Relaxed surfaces of AlZnTeSb (R3m)

Miller indices refer to the conventional cell with roughly a = 4.3 Å, c = 21.2 Å. A slab's termination, or an adsorbate's site, needn't be the most stable one. Unless it was free, the lattice is the bulk crystal's, which may come from another functional.

A (11-20) slab (7 Al, 7 Sb, 7 Te and 7 Zn atoms), relaxed in r2SCAN+rVV10:
28
Lattice="7.495 0 0 -2.5016 7.0704 0 0 0 27.2702" pbc="T T F"
Sb 5.14 4.322 6.815
Te 2.483 0.867 7.018
Zn 2.89 3.393 7.681
Al -2.253 6.777 7.683
Zn 3.688 0.063 9.249
Al 6.148 3.625 9.178
Sb 6.141 0.962 9.323
Te 1.183 4.473 9.346
Sb 4.966 4.459 11.433
Al 7.4 0.041 11.485
Te 2.421 0.931 11.462
Zn 2.5 3.604 11.497
Zn 3.708 0.071 13.635
Sb 6.164 0.944 13.635
Al 6.175 3.592 13.635
Te 1.193 4.474 13.635
Al 7.4 0.041 15.785
Te 2.421 0.931 15.808
Zn 2.5 3.604 15.773
Sb 4.966 4.459 15.837
Sb 6.141 0.962 17.948
Te 1.183 4.473 17.924
Zn 3.688 0.063 18.021
Al 6.148 3.625 18.092
Zn 2.89 3.393 19.59
Al -2.253 6.777 19.587
Te 2.483 0.867 20.252
Sb 5.14 4.322 20.455

A (01-18) slab (7 Al, 7 Sb, 7 Te and 7 Zn atoms), relaxed in r2SCAN+rVV10 with the first 12 atoms held:
28
Lattice="4.3301 0 0 0 12.2443 0 0 0 27.3176" pbc="T T F"
Zn 0 0.027 11.522
Sb 2.165 4.593 11.485
Al 0 6.111 11.468
Te 2.165 10.71 11.479
Sb 0 1.53 13.649
Al 2.165 3.048 13.632
Te 0 7.648 13.643
Zn 2.165 9.209 13.686
Te 2.165 4.585 15.807
Zn 0 6.146 15.85
Sb 2.165 10.712 15.813
Al 0 12.23 15.796
Te 2.165 4.413 6.942
Sb 2.165 10.577 6.943
Zn 0 5.673 7.661
Al 0 11.807 7.747
Al 2.165 9.189 9.243
Zn 2.165 3.207 9.259
Sb 0 7.661 9.32
Te 0 1.595 9.362
Te 0 1.601 17.919
Sb 0 7.646 17.989
Al 2.165 9.168 17.99
Zn 2.165 3.213 18.137
Zn 0 11.837 19.526
Al 0 5.632 19.689
Te 2.165 10.602 20.253
Sb 2.165 4.372 20.475

A (01-15) slab (6 Al, 6 Sb, 6 Te and 6 Zn atoms), relaxed in r2SCAN+rVV10 with the first 12 atoms held:
24
Lattice="4.3301 0 0 2.165 9.4332 0 0 0 30.0885" pbc="T T F"
Zn 4.33 1.029 11.397
Te 4.33 8.933 11.713
Al 2.165 4.454 12.758
Sb 4.33 2.98 13.123
Zn 4.33 7.978 14.206
Te 2.165 6.449 14.522
Al 4.33 1.969 15.566
Sb 2.165 0.495 15.931
Zn 2.165 5.493 17.014
Te 4.33 3.964 17.331
Al 4.33 8.918 18.375
Sb 2.165 7.444 18.74
Sb 4.33 7.661 7.202
Al 2.165 8.883 7.956
Te 4.33 1.954 8.792
Zn 2.165 3.343 9.185
Al 4.33 7.028 9.814
Sb 2.165 5.575 10.356
Te 2.165 1.553 20.037
Zn 4.33 3.187 19.953
Al 2.165 6.357 21.207
Sb 4.33 4.846 21.899
Zn 4.33 9.364 22.052
Te 2.165 8.347 23.027

A (01-15) slab (6 Al, 6 Sb, 6 Te and 6 Zn atoms), relaxed in r2SCAN+rVV10 with the first 12 atoms held:
24
Lattice="4.3301 0 0 2.165 9.4332 0 0 0 30.0885" pbc="T T F"
Zn 4.33 1.029 11.397
Te 4.33 8.933 11.713
Al 2.165 4.454 12.758
Sb 4.33 2.98 13.123
Zn 4.33 7.978 14.206
Te 2.165 6.449 14.522
Al 4.33 1.969 15.566
Sb 2.165 0.495 15.931
Zn 2.165 5.493 17.014
Te 4.33 3.964 17.331
Al 4.33 8.918 18.375
Sb 2.165 7.444 18.74
Sb 4.33 7.656 7.195
Al 2.165 8.893 7.928
Te 4.33 1.955 8.788
Zn 2.165 3.348 9.17
Al 4.33 7.03 9.812
Sb 2.165 5.574 10.352
Zn 4.33 3.165 19.95
Te 2.165 1.553 20.038
Al 2.165 6.364 21.229
Sb 4.33 4.915 21.809
Zn 4.33 9.36 22.057
Te 2.165 8.37 23.042

A (10-11) slab (4 Al, 4 Sb, 4 Te and 4 Zn atoms), relaxed in r2SCAN+rVV10 with the first 6 atoms held:
16
Lattice="4.3301 0 0 -2.165 7.1755 0 0 0 27.6566" pbc="T T F"
Al 2.165 0.639 11.297
Sb 0 0.008 12.678
Zn 2.165 4.619 13.131
Te 0 3.915 14.525
Al 0 1.293 14.989
Sb 2.165 0.661 16.37
Te 0 2.756 6.986
Al 0 0.559 8.125
Sb 0 6.476 8.978
Zn 0 3.827 9.322
Te 2.165 3.268 10.853
Zn 0 5.276 16.735
Te 2.165 4.419 18.075
Al 2.165 1.784 18.821
Zn 2.165 6.435 19.576
Sb 0 1.578 20.424
